Relaxed structures from a DFT study of interstitial O in Si3N4 (P63/m)

They can include metastable forms and reference structures, such as a clean host or a free molecule. Learned potentials proposed many of the starting structures, and made any amorphous part.

A periodic cell (N96OSi72, charge -2), relaxed in HSE06:
169
Lattice="0 -13.173 0 11.4082 -6.5865 0 -3.8027 6.5865 11.6245" pbc="T T T"
N 8.615 -15.366 0.73
Si 5.33 -14.723 0.727
Si 10.082 -14.44 0.731
Si 1.421 -13.702 0.725
N 5.254 -12.96 0.725
O 0.071 -12.809 0.726
N 8.99 -11.233 0.727
N 1.621 -10.962 0.725
Si -0.133 -10.949 0.727
Si 7.421 -10.505 0.725
N -0.004 -8.934 0.727
N 7.617 -8.791 0.724
N 4.84 -8.74 0.724
Si 1.545 -8.215 0.727
Si 9.202 -8.086 0.724
Si 6.253 -7.732 0.722
N 1.389 -6.445 0.727
N 8.874 -6.379 0.726
N 5.157 -4.709 0.726
Si 3.603 -3.852 0.727
N 0.924 -2.183 0.724
N 3.857 -2.244 0.728
N 10.359 -17.604 2.222
Si 7.809 -15.843 2.181
N 6.251 -15.116 2.189
N 10.009 -13.423 2.173
N 2.285 -13.283 2.188
Si 5.225 -12.029 2.169
Si 9.82 -11.705 2.172
Si 2.292 -11.553 2.211
N 6.622 -11.004 2.179
N 3.887 -10.948 2.22
Si 4.04 -9.231 2.184
N 10.004 -8.578 2.189
N 2.451 -8.548 2.195
N 6.211 -6.804 2.194
Si 1.393 -5.468 2.165
Si 8.953 -5.437 2.189
Si 5.999 -5.077 2.173
N -0.004 -4.432 2.176
N 2.775 -4.436 2.174
N 7.585 -4.387 2.201
Si 0.177 -2.719 2.176
N 8.63 -15.356 3.645
Si 5.387 -14.699 3.616
Si 10.03 -14.337 3.64
N 5.212 -12.968 3.631
N 8.988 -11.229 3.629
N 1.404 -11.113 3.646
Si -0.217 -10.485 3.626
Si 7.409 -10.51 3.633
Si 1.599 -8.115 3.636
Si 9.189 -8.111 3.636
Si 6.237 -7.741 3.644
N 1.409 -6.391 3.641
N 8.982 -6.393 3.647
N 5.165 -4.617 3.633
Si 3.575 -3.901 3.607
N 1.008 -2.188 3.609
N 3.786 -2.182 3.636
Si 2.404 -1.139 3.562
N 0.003 -8.776 3.655
N 7.605 -8.795 3.652
N 4.83 -8.745 3.65
Si 5.182 -12.02 5.079
Si 2.206 -11.643 5.083
N 3.806 -10.975 5.098
N 6.592 -11.005 5.084
Si 4.016 -9.258 5.093
N 2.436 -8.548 5.099
N -1.41 -6.796 5.099
N 6.201 -6.787 5.095
Si 1.384 -5.434 5.081
Si 8.984 -5.431 5.088
Si -1.585 -5.074 5.085
Si 6.009 -5.06 5.081
N 0.003 -4.391 5.082
N 2.782 -4.408 5.081
N 7.603 -4.389 5.096
Si 0.216 -2.674 5.07
Si 7.814 -2.672 5.088
N -1.372 -1.971 5.085
N 6.226 -1.972 5.083
N 2.376 -0.199 5.053
N -1.015 2.17 5.09
N 8.622 -15.345 6.547
N 5.211 -12.968 6.533
N 1.372 -11.199 6.541
N 8.984 -11.202 6.532
Si -0.214 -10.496 6.545
Si 7.396 -10.502 6.538
N -0.002 -8.779 6.547
N 4.825 -8.761 6.546
N 7.608 -8.784 6.536
Si 1.591 -8.106 6.546
Si 9.2 -8.105 6.537
Si 6.228 -7.741 6.544
N 1.408 -6.38 6.54
N 9.015 -6.38 6.542
N 5.176 -4.615 6.541
Si 3.589 -3.908 6.531
N 1.023 -2.173 6.523
N 3.8 -2.192 6.532
Si 5.393 -1.521 6.531
Si 2.422 -1.144 6.508
Si -1.382 -7.736 6.563
Si 5.18 -12.02 7.989
N 3.801 -10.976 7.987
N 6.593 -11.008 7.988
Si 4.01 -9.259 7.999
N 2.424 -8.557 7.997
N -1.427 -6.787 8.019
N 6.197 -6.794 7.994
Si 1.381 -5.433 7.994
Si -1.593 -5.058 7.993
Si 6.018 -5.071 7.992
N 0.004 -4.387 7.975
N 2.789 -4.416 7.988
N 7.606 -4.391 7.992
Si 0.217 -2.671 7.979
Si 7.819 -2.673 8.001
N -1.364 -1.962 7.98
N 6.23 -1.973 7.985
N 2.397 -0.2 7.97
Si -2.418 1.155 7.999
Si 2.205 1.526 7.995
N -1.022 2.181 7.997
N -0.016 -8.768 9.443
N 4.828 -8.77 9.441
N 7.609 -8.776 9.424
N 1.41 -6.381 9.443
N 5.184 -4.641 9.448
N -2.398 -4.526 9.428
Si 3.605 -3.922 9.441
N 1.028 -2.158 9.422
N 3.802 -2.208 9.42
Si -2.203 -1.528 9.442
Si 5.385 -1.526 9.436
Si 2.435 -1.153 9.423
N -2.394 0.196 9.438
N 5.179 0.192 9.429
N 1.362 1.969 9.444
Si 7.389 -10.487 9.452
Si 1.584 -8.112 9.463
Si 6.227 -7.75 9.451
Si -1.4 -7.726 9.511
Si -0.228 2.686 9.47
N -2.796 4.4 9.463
Si 5.15 -12.024 10.887
N 3.782 -10.973 10.879
N 6.557 -11.018 10.856
Si 4.006 -9.256 10.904
N 2.448 -8.53 10.89
N 6.206 -6.836 10.914
N -1.519 -6.697 10.885
Si 1.422 -5.443 10.905
Si 6.017 -5.118 10.906
Si -1.511 -4.967 10.864
N 0.085 -4.361 10.854
N 2.82 -4.417 10.895
N 7.602 -4.431 10.899
Si 7.782 -2.719 10.897
Si 0.238 -2.644 10.889
N -1.351 -1.961 10.883
N 6.201 -1.992 10.883
N 2.409 -0.218 10.876
Si -2.41 1.119 10.914
Si 2.196 1.509 10.903
N -1.028 2.152 10.904

A periodic cell (N96OSi72, charge -1, net moment 1 μB), relaxed in HSE06:
169
Lattice="0 -13.173 0 11.4082 -6.5865 0 -3.8027 6.5865 11.6245" pbc="T T T"
N 8.612 -15.377 0.716
Si 5.394 -14.692 0.725
Si 10.007 -14.347 0.721
N 5.2 -12.962 0.727
N 1.361 -11.2 0.724
N 8.986 -11.222 0.725
Si -0.235 -10.505 0.716
Si 7.401 -10.519 0.729
N -0.01 -8.787 0.727
N 4.849 -8.791 0.731
Si 1.587 -8.11 0.721
Si 9.203 -8.11 0.731
Si 6.253 -7.766 0.732
N 1.408 -6.382 0.725
N 9.02 -6.389 0.736
Si 3.595 -3.881 0.744
N 1.013 -2.17 0.729
N 3.789 -2.164 0.736
Si 2.41 -1.138 0.726
N 7.627 -8.815 0.758
N 5.212 -4.471 0.789
N 10.389 -17.589 2.183
Si 7.815 -15.851 2.177
N 6.241 -15.12 2.185
N 2.379 -13.37 2.184
N 9.989 -13.389 2.176
Si 5.175 -12.019 2.179
Si 9.817 -11.662 2.178
Si 2.201 -11.645 2.176
N 3.796 -10.976 2.181
N 6.588 -11.012 2.183
Si 4.017 -9.261 2.174
N 2.429 -8.557 2.175
N 10.039 -8.559 2.188
N 6.196 -6.784 2.172
Si 1.383 -5.432 2.175
Si 8.987 -5.438 2.182
Si 6.02 -5.042 2.177
N -0.002 -4.395 2.181
N 2.771 -4.397 2.188
N 7.618 -4.392 2.21
Si 0.213 -2.678 2.183
N 8.625 -15.35 3.635
Si 5.397 -14.69 3.631
Si 10.026 -14.33 3.632
N 5.202 -12.966 3.635
N 1.372 -11.197 3.632
N 8.979 -11.203 3.63
Si -0.214 -10.497 3.63
Si 7.392 -10.498 3.631
N 0.001 -8.781 3.633
N 4.822 -8.759 3.63
N 7.602 -8.781 3.637
Si 1.593 -8.107 3.628
Si 9.197 -8.11 3.636
Si 6.223 -7.732 3.626
N 1.409 -6.381 3.63
N 9.019 -6.386 3.64
N 5.179 -4.616 3.645
Si 3.594 -3.911 3.635
N 1.021 -2.175 3.637
N 3.804 -2.193 3.634
Si 2.423 -1.152 3.633
Si 5.18 -12.018 5.086
Si 2.21 -11.65 5.082
N 3.802 -10.975 5.078
N 6.585 -10.998 5.085
Si 4.015 -9.259 5.083
N 2.43 -8.551 5.082
N -1.411 -6.79 5.084
N 6.197 -6.791 5.087
Si 1.379 -5.43 5.083
Si 8.987 -5.433 5.089
Si -1.592 -5.064 5.084
Si 6.013 -5.066 5.091
N -0.001 -4.389 5.083
N 2.783 -4.411 5.088
N 7.606 -4.392 5.097
Si 0.213 -2.673 5.089
Si 7.818 -2.677 5.085
N -1.375 -1.973 5.09
N 6.232 -1.971 5.085
N 2.392 -0.203 5.087
N -1.02 2.177 5.084
N 8.626 -15.349 6.537
N 5.214 -12.971 6.533
N 1.376 -11.2 6.529
N 8.978 -11.198 6.534
Si -0.209 -10.497 6.537
Si 7.391 -10.497 6.539
N 0.001 -8.779 6.535
N 4.823 -8.762 6.535
N 7.606 -8.782 6.539
Si 1.594 -8.102 6.537
Si 9.199 -8.108 6.545
Si -1.381 -7.739 6.539
Si 6.224 -7.744 6.538
N 1.398 -6.378 6.534
N 9.018 -6.383 6.542
N 5.177 -4.618 6.545
Si 3.591 -3.912 6.542
N 1.019 -2.173 6.542
N 3.799 -2.194 6.536
Si 5.394 -1.523 6.537
Si 2.42 -1.145 6.546
Si 5.184 -12.024 7.991
N 3.815 -10.978 7.962
N 6.587 -11.003 7.987
Si 4.012 -9.264 7.992
N 2.438 -8.532 7.984
N -1.424 -6.783 7.987
N 6.187 -6.803 7.995
Si 1.373 -5.432 7.991
Si -1.602 -5.058 7.992
Si 6.015 -5.076 7.996
N -0.007 -4.389 7.986
N 2.785 -4.425 7.989
N 7.604 -4.396 7.993
Si 0.215 -2.674 7.998
Si 7.818 -2.678 7.99
N -1.374 -1.972 7.997
N 6.236 -1.973 7.986
N 2.393 -0.197 8.001
Si -2.42 1.154 7.997
Si 2.217 1.545 7.995
N -1.032 2.19 7.984
N -0.013 -8.751 9.434
N 7.596 -8.787 9.445
Si 1.591 -8.106 9.444
Si -1.393 -7.724 9.446
N 1.397 -6.375 9.442
N -2.442 -4.613 9.445
N 5.183 -4.636 9.448
Si 3.599 -3.932 9.443
N 1.046 -2.205 9.441
N 3.824 -2.228 9.415
Si 5.401 -1.524 9.442
Si 2.45 -1.18 9.44
N -2.394 0.205 9.447
N 5.217 0.197 9.437
N 1.409 2.116 9.384
Si -0.207 2.706 9.427
N -2.79 4.417 9.444
Si 7.371 -10.505 9.454
N 4.809 -8.79 9.454
Si 6.204 -7.76 9.45
Si -2.216 -1.524 9.452
N 3.691 -11.03 10.898
N 6.54 -11.005 10.897
Si 3.965 -9.336 10.897
N 2.427 -8.523 10.897
N -1.428 -6.776 10.898
N 6.187 -6.805 10.898
Si 1.373 -5.428 10.897
Si 6.025 -5.081 10.899
Si -1.595 -5.047 10.897
N -0.002 -4.379 10.897
N 2.792 -4.427 10.898
N 7.615 -4.399 10.899
Si 0.217 -2.653 10.898
Si 7.819 -2.682 10.899
N -1.396 -2.007 10.898
N 6.232 -1.98 10.899
N 2.637 -0.281 10.898
O 0.541 0.297 10.898
Si -2.393 1.158 10.898
Si 5.089 1.152 10.898
Si 1.936 1.361 10.898
N -1.03 2.242 10.898

A periodic cell (N96OSi72, charge +1, net moment 1 μB), relaxed in HSE06:
169
Lattice="0 -13.173 0 11.4082 -6.5865 0 -3.8027 6.5865 11.6245" pbc="T T T"
O 3.375 -14.807 0.245
N 8.654 -15.379 0.725
Si 10.033 -14.322 0.725
Si 1.967 -14.052 0.669
N 5.263 -12.976 0.741
N 8.972 -11.212 0.726
N 1.378 -11.133 0.726
Si -0.223 -10.473 0.725
Si 7.392 -10.505 0.725
N 0.003 -8.766 0.727
N 4.823 -8.758 0.725
N 7.602 -8.796 0.722
Si 1.6 -8.111 0.727
Si 9.188 -8.125 0.725
Si 6.233 -7.754 0.723
N 1.416 -6.383 0.727
N 9.05 -6.397 0.724
N 5.233 -4.771 0.733
N 0.865 -2.145 0.734
Si 5.681 -14.635 0.765
Si 3.652 -4.179 0.755
N 4.176 -2.457 0.835
N 10.4 -17.583 2.182
Si 7.906 -15.889 2.209
N 6.37 -15.101 2.239
N 9.991 -13.385 2.182
N 2.255 -13.321 2.174
Si 5.192 -12.009 2.191
Si 9.8 -11.665 2.179
Si 2.201 -11.576 2.187
N 3.812 -10.975 2.174
N 6.588 -10.996 2.183
Si 4.024 -9.254 2.181
N 2.437 -8.555 2.181
N 9.99 -8.582 2.198
N 6.232 -6.828 2.195
Si 1.355 -5.456 2.19
Si 9.019 -5.457 2.183
Si 6.069 -5.117 2.205
N 2.79 -4.466 2.191
N -0.011 -4.407 2.179
N 7.639 -4.417 2.185
Si 0.15 -2.697 2.205
N 3.809 -2.182 3.519
Si 5.421 -14.683 3.636
Si 10.048 -14.324 3.644
N 5.198 -12.967 3.633
N 1.381 -11.155 3.646
N 8.976 -11.211 3.63
Si -0.215 -10.483 3.643
Si 7.395 -10.506 3.638
N 0.013 -8.775 3.633
N 4.821 -8.766 3.637
Si 1.602 -8.113 3.639
Si 6.229 -7.76 3.65
N 1.4 -6.39 3.64
N 9.03 -6.39 3.641
N 5.197 -4.612 3.622
Si 3.606 -3.918 3.626
N 1.012 -2.192 3.622
Si 2.394 -1.149 3.603
N 8.684 -15.387 3.661
N 7.601 -8.796 3.658
Si 9.182 -8.115 3.652
Si 5.179 -12.017 5.091
Si 2.208 -11.646 5.087
N 3.801 -10.979 5.088
N 6.581 -11.003 5.084
Si 4.014 -9.263 5.09
N 2.433 -8.554 5.093
N -1.407 -6.787 5.089
N 6.194 -6.792 5.088
Si 1.381 -5.431 5.086
Si 8.993 -5.434 5.091
Si -1.591 -5.064 5.08
Si 6.019 -5.068 5.091
N 0.002 -4.391 5.08
N 2.79 -4.404 5.072
N 7.609 -4.396 5.087
Si 0.209 -2.677 5.09
Si 7.831 -2.684 5.093
N -1.374 -1.974 5.093
N 6.239 -1.972 5.083
N 2.387 -0.206 5.059
N -1.016 2.177 5.093
N 8.627 -15.351 6.545
N 5.208 -12.971 6.538
N 1.372 -11.203 6.541
N 8.977 -11.188 6.52
Si -0.212 -10.492 6.545
Si 7.39 -10.492 6.532
N -0.001 -8.774 6.548
N 4.823 -8.764 6.539
N 7.605 -8.777 6.544
Si 1.593 -8.103 6.541
Si 9.198 -8.104 6.543
Si -1.384 -7.733 6.54
Si 6.223 -7.74 6.542
N 1.411 -6.378 6.539
N 9.02 -6.378 6.543
N 5.177 -4.611 6.535
Si 3.591 -3.911 6.532
N 1.023 -2.175 6.533
N 3.803 -2.193 6.499
Si 5.397 -1.521 6.532
Si 2.421 -1.151 6.521
Si 5.183 -12.019 7.988
N 3.8 -10.98 7.993
N 6.579 -10.991 7.982
Si 4.016 -9.265 7.988
N 2.429 -8.553 7.998
N -1.44 -6.771 7.985
N 6.185 -6.786 7.989
Si 1.375 -5.426 7.988
Si 6.01 -5.065 7.988
Si -1.599 -5.036 7.972
N 0 -4.385 7.982
N 2.783 -4.415 7.984
N 7.604 -4.398 7.99
Si 0.21 -2.669 7.986
Si 7.81 -2.686 7.985
N -1.366 -1.954 7.991
N 6.227 -1.98 7.982
N 2.392 -0.207 7.98
Si -2.417 1.156 7.995
Si 2.209 1.52 7.99
N -1.015 2.184 8.005
Si 7.378 -10.458 9.423
N 4.847 -8.782 9.432
N 7.6 -8.751 9.447
Si 1.59 -8.093 9.441
Si -1.443 -7.713 9.433
Si 6.222 -7.726 9.439
N 5.173 -4.621 9.443
N -2.418 -4.482 9.391
Si 3.589 -3.92 9.437
N 1.019 -2.181 9.44
N 3.797 -2.209 9.412
Si -2.207 -1.519 9.443
Si 5.38 -1.528 9.426
Si 2.425 -1.172 9.423
N -2.383 0.21 9.45
N 5.222 0.198 9.437
Si -0.204 2.695 9.45
N -2.795 4.376 9.446
N -0.017 -8.748 9.456
N 1.39 -6.374 9.451
N 1.383 1.98 9.457
N -1.742 -6.658 10.799
Si 5.214 -12.037 10.893
N 3.826 -11 10.896
N 6.599 -10.992 10.888
Si 4.067 -9.296 10.882
N 2.498 -8.532 10.876
N 6.178 -6.792 10.899
Si 1.38 -5.428 10.899
Si 5.999 -5.074 10.896
Si -1.636 -4.95 10.852
N -0.003 -4.393 10.904
N 2.78 -4.413 10.895
N 7.597 -4.406 10.901
Si 0.219 -2.671 10.895
Si 7.76 -2.699 10.874
N -1.369 -1.972 10.898
N 6.191 -1.995 10.88
N 2.424 -0.238 10.878
Si -2.43 1.149 10.898
Si 2.253 1.473 10.876
N -1.001 2.171 10.918

A periodic cell (N96OSi72), relaxed in HSE06:
169
Lattice="0 -13.173 0 11.4082 -6.5865 0 -3.8027 6.5865 11.6245" pbc="T T T"
O 3.328 -14.776 0.089
N 8.659 -15.386 0.726
Si 5.582 -14.693 0.743
Si 10.029 -14.323 0.726
Si 2.007 -14.06 0.664
N 5.249 -12.987 0.737
N 8.974 -11.212 0.726
N 1.383 -11.116 0.735
Si -0.222 -10.471 0.728
Si 7.39 -10.51 0.725
N 0.002 -8.763 0.726
N 4.826 -8.76 0.726
N 7.604 -8.799 0.724
Si 1.599 -8.108 0.727
Si 9.191 -8.126 0.727
Si 6.235 -7.753 0.726
N 1.411 -6.384 0.726
N 9.048 -6.397 0.725
N 5.224 -4.787 0.742
Si 3.667 -4.087 0.74
N 0.868 -2.138 0.745
N 4.148 -2.457 0.792
N 10.401 -17.587 2.184
Si 7.882 -15.881 2.201
N 6.343 -15.114 2.222
N 9.988 -13.385 2.183
N 2.265 -13.323 2.183
Si 5.19 -12.027 2.181
Si 9.807 -11.664 2.179
Si 2.204 -11.585 2.19
N 3.814 -10.977 2.178
N 6.587 -11.002 2.182
Si 4.024 -9.258 2.18
N 2.44 -8.552 2.181
N 9.99 -8.584 2.201
N 6.239 -6.832 2.2
Si 9.013 -5.454 2.183
Si 1.373 -5.447 2.186
Si 6.057 -5.117 2.202
N 2.796 -4.462 2.184
N -0.007 -4.407 2.182
N 7.634 -4.417 2.189
Si 0.158 -2.693 2.205
Si 5.409 -14.697 3.629
Si 10.042 -14.326 3.642
N 5.2 -12.973 3.632
N 1.383 -11.153 3.65
N 8.978 -11.213 3.629
Si -0.214 -10.485 3.643
Si 7.394 -10.512 3.636
N 0.01 -8.776 3.628
N 4.823 -8.769 3.637
Si 1.601 -8.11 3.636
N 1.398 -6.389 3.639
N 9.028 -6.391 3.642
N 5.192 -4.617 3.627
Si 3.6 -3.911 3.62
N 1.01 -2.188 3.628
N 3.801 -2.184 3.603
Si 2.403 -1.152 3.61
N 8.674 -15.384 3.656
N 7.602 -8.801 3.662
Si 9.183 -8.118 3.652
Si 6.231 -7.762 3.65
Si 5.179 -12.025 5.086
Si 2.208 -11.647 5.091
N 3.802 -10.981 5.089
N 6.583 -11.008 5.084
Si 4.016 -9.266 5.088
N 2.437 -8.552 5.089
N -1.41 -6.79 5.09
N 6.197 -6.793 5.089
Si 1.382 -5.432 5.085
Si 8.992 -5.434 5.091
Si -1.591 -5.067 5.08
Si 6.017 -5.067 5.089
N 0.002 -4.392 5.082
N 2.789 -4.411 5.075
N 7.609 -4.396 5.09
Si 0.212 -2.678 5.09
Si 7.829 -2.682 5.094
N -1.373 -1.975 5.095
N 6.241 -1.973 5.084
N 2.383 -0.203 5.069
N -1.014 2.173 5.092
N 8.631 -15.353 6.546
N 5.21 -12.974 6.538
N 1.375 -11.199 6.546
N 8.978 -11.191 6.52
Si -0.211 -10.492 6.547
Si 7.392 -10.496 6.531
N 0.001 -8.775 6.528
N 4.83 -8.769 6.534
N 7.607 -8.78 6.546
Si 1.595 -8.104 6.539
Si 9.2 -8.104 6.545
Si -1.381 -7.733 6.547
Si 6.226 -7.741 6.542
N 1.406 -6.379 6.538
N 9.016 -6.38 6.542
N 5.177 -4.612 6.536
Si 3.589 -3.912 6.533
N 1.025 -2.176 6.536
N 3.804 -2.195 6.524
Si 5.399 -1.526 6.534
Si 2.425 -1.151 6.526
Si 5.184 -12.022 7.988
N 3.803 -10.982 7.991
N 6.581 -10.994 7.982
Si 4.023 -9.267 7.986
N 2.445 -8.545 7.987
N -1.441 -6.773 7.993
N 6.185 -6.785 7.987
Si 1.371 -5.429 7.99
Si 6.012 -5.063 7.988
Si -1.599 -5.04 7.976
N -0.001 -4.384 7.98
N 2.782 -4.42 7.986
N 7.605 -4.398 7.99
Si 0.212 -2.67 7.988
Si 7.82 -2.685 7.993
N 6.233 -1.979 7.986
N -1.362 -1.949 7.991
N 2.394 -0.207 7.985
Si -2.415 1.156 7.996
Si 2.21 1.521 7.997
N -1.012 2.175 8.001
Si 7.378 -10.454 9.423
N 0.002 -8.759 9.378
N 4.86 -8.792 9.427
N 7.601 -8.747 9.446
Si 1.6 -8.098 9.436
Si 6.222 -7.726 9.44
N 1.38 -6.375 9.447
N 5.174 -4.621 9.443
N -2.412 -4.457 9.384
Si 3.587 -3.923 9.44
N 1.022 -2.181 9.442
N 3.8 -2.211 9.42
Si -2.205 -1.518 9.444
Si 5.385 -1.53 9.431
Si 2.429 -1.171 9.429
N -2.388 0.209 9.449
N 5.223 0.197 9.439
Si -1.422 -7.716 9.46
N 1.387 1.976 9.461
Si -0.202 2.698 9.452
N -2.782 4.369 9.452
N -1.811 -6.631 10.787
Si 5.21 -12.032 10.894
N 3.826 -10.994 10.897
N 6.604 -10.994 10.889
Si 4.059 -9.282 10.881
N 2.523 -8.498 10.86
N 6.174 -6.792 10.899
Si 1.375 -5.442 10.905
Si 6.004 -5.072 10.897
Si -1.647 -4.943 10.853
N -0.006 -4.395 10.902
N 2.777 -4.418 10.896
N 7.599 -4.406 10.904
Si 0.22 -2.675 10.897
Si 7.775 -2.696 10.885
N -1.366 -1.968 10.899
N 6.197 -1.996 10.883
N 2.43 -0.237 10.882
Si -2.419 1.154 10.899
Si 2.247 1.48 10.891
N -1.005 2.169 10.91

A periodic cell (N96OSi72, charge +1, net moment 1 μB), relaxed in HSE06:
169
Lattice="0 -13.173 0 11.4082 -6.5865 0 -3.8027 6.5865 11.6245" pbc="T T T"
N 8.621 -15.367 0.72
Si 5.394 -14.689 0.728
Si 10.019 -14.337 0.724
N 5.208 -12.963 0.727
N 1.369 -11.198 0.722
N 8.992 -11.212 0.725
Si -0.219 -10.5 0.721
Si 7.405 -10.523 0.726
N -0.002 -8.784 0.723
N 4.84 -8.808 0.74
N 7.627 -8.802 0.732
Si 1.594 -8.108 0.722
Si 9.212 -8.108 0.727
N 1.419 -6.382 0.724
N 8.988 -6.386 0.723
Si 3.589 -3.88 0.741
N 1.018 -2.176 0.726
N 3.791 -2.166 0.728
Si 2.409 -1.138 0.722
Si 6.237 -7.811 0.798
N 5.219 -4.464 0.783
N 10.391 -17.591 2.176
Si 7.816 -15.844 2.18
N 6.239 -15.123 2.184
N 2.381 -13.373 2.179
N 9.995 -13.385 2.177
Si 5.181 -12.019 2.179
Si 9.821 -11.659 2.18
Si 2.204 -11.649 2.176
N 3.798 -10.983 2.184
N 6.591 -11.004 2.18
Si 4.008 -9.272 2.187
N 2.428 -8.559 2.178
N 10.039 -8.553 2.182
N 6.186 -6.784 2.184
Si 1.385 -5.432 2.176
Si 8.986 -5.434 2.18
Si 6.02 -5.041 2.188
N 0.002 -4.394 2.177
N 2.781 -4.403 2.184
N 7.616 -4.389 2.194
Si 0.215 -2.678 2.179
N 8.626 -15.349 3.634
Si 5.397 -14.688 3.633
Si 10.028 -14.329 3.633
N 5.207 -12.965 3.635
N 1.373 -11.197 3.628
N 8.982 -11.2 3.63
Si -0.213 -10.497 3.628
Si 7.394 -10.498 3.632
N 0 -8.782 3.63
N 4.82 -8.762 3.636
N 7.6 -8.779 3.629
Si 1.591 -8.107 3.63
Si 9.195 -8.108 3.633
Si 6.22 -7.736 3.645
N 1.411 -6.38 3.63
N 9.013 -6.383 3.633
N 5.181 -4.613 3.645
Si 3.594 -3.909 3.636
N 1.021 -2.177 3.631
N 3.805 -2.193 3.63
Si 2.422 -1.154 3.626
Si 5.181 -12.016 5.085
Si 2.211 -11.649 5.077
N 3.802 -10.975 5.084
N 6.586 -10.996 5.085
Si 4.012 -9.261 5.089
N 2.428 -8.554 5.084
N -1.409 -6.791 5.084
N 6.196 -6.789 5.095
Si 1.381 -5.429 5.083
Si 8.987 -5.431 5.086
Si -1.591 -5.065 5.084
Si 6.016 -5.063 5.095
N 0 -4.39 5.081
N 2.785 -4.409 5.088
N 7.607 -4.391 5.09
Si 0.21 -2.675 5.081
Si 7.817 -2.676 5.086
N -1.377 -1.972 5.085
N 6.231 -1.97 5.086
N 2.392 -0.202 5.077
N -1.019 2.177 5.082
N 8.627 -15.351 6.537
N 5.209 -12.969 6.537
N 1.377 -11.199 6.527
N 8.979 -11.199 6.534
Si -0.21 -10.495 6.533
Si 7.393 -10.499 6.538
N 0.001 -8.779 6.539
N 4.823 -8.762 6.54
N 7.605 -8.783 6.541
Si 1.593 -8.101 6.537
Si 9.197 -8.108 6.539
Si -1.381 -7.74 6.538
Si 6.225 -7.743 6.545
N 1.404 -6.377 6.535
N 9.017 -6.382 6.539
N 5.18 -4.612 6.547
Si 3.592 -3.911 6.541
N 1.017 -2.175 6.535
N 3.798 -2.191 6.541
Si 5.394 -1.52 6.537
Si 2.416 -1.149 6.526
Si 5.183 -12.021 7.99
N 3.813 -10.975 7.979
N 6.588 -11.005 7.991
Si 4.013 -9.258 7.993
N 2.436 -8.536 7.987
N -1.422 -6.787 7.987
N 6.193 -6.798 7.998
Si 1.379 -5.432 7.991
Si -1.599 -5.064 7.989
Si 6.019 -5.072 7.996
N -0.005 -4.396 7.984
N 2.788 -4.418 7.993
N 7.608 -4.394 7.994
Si 0.205 -2.685 7.983
Si 7.821 -2.678 7.99
N -1.376 -1.973 7.992
N 6.237 -1.966 7.989
N 2.383 -0.198 7.988
Si -2.418 1.154 7.993
Si 2.217 1.546 7.984
N -1.022 2.184 7.986
Si 7.386 -10.5 9.446
N -0.012 -8.753 9.442
N 7.603 -8.784 9.447
Si 1.591 -8.102 9.442
Si -1.394 -7.725 9.444
N 1.405 -6.376 9.443
N -2.433 -4.611 9.443
N 5.189 -4.625 9.45
Si 3.602 -3.936 9.447
N 1.037 -2.221 9.43
N 3.824 -2.215 9.439
Si -2.209 -1.522 9.447
Si 5.409 -1.521 9.443
Si 2.434 -1.225 9.373
N -2.384 0.205 9.445
N 5.185 0.2 9.447
N 1.416 2.123 9.389
Si -0.214 2.707 9.429
N -2.784 4.41 9.443
N 4.818 -8.781 9.453
Si 6.216 -7.75 9.451
Si 5.149 -12.012 10.897
N 3.738 -11.01 10.898
N 6.563 -10.998 10.896
Si 3.99 -9.289 10.899
N 2.427 -8.538 10.898
N -1.427 -6.779 10.895
N 6.195 -6.8 10.9
Si 1.379 -5.432 10.897
Si -1.595 -5.055 10.895
Si 6.028 -5.076 10.9
N 0 -4.389 10.896
N 2.792 -4.422 10.898
N 7.62 -4.397 10.898
Si 0.216 -2.672 10.897
Si 7.823 -2.68 10.897
N -1.377 -1.987 10.897
N 6.238 -1.971 10.897
N 2.363 -0.303 10.898
O 0.952 0.151 10.898
Si -2.395 1.156 10.897
Si 2.063 1.541 10.898
N -0.999 2.195 10.897
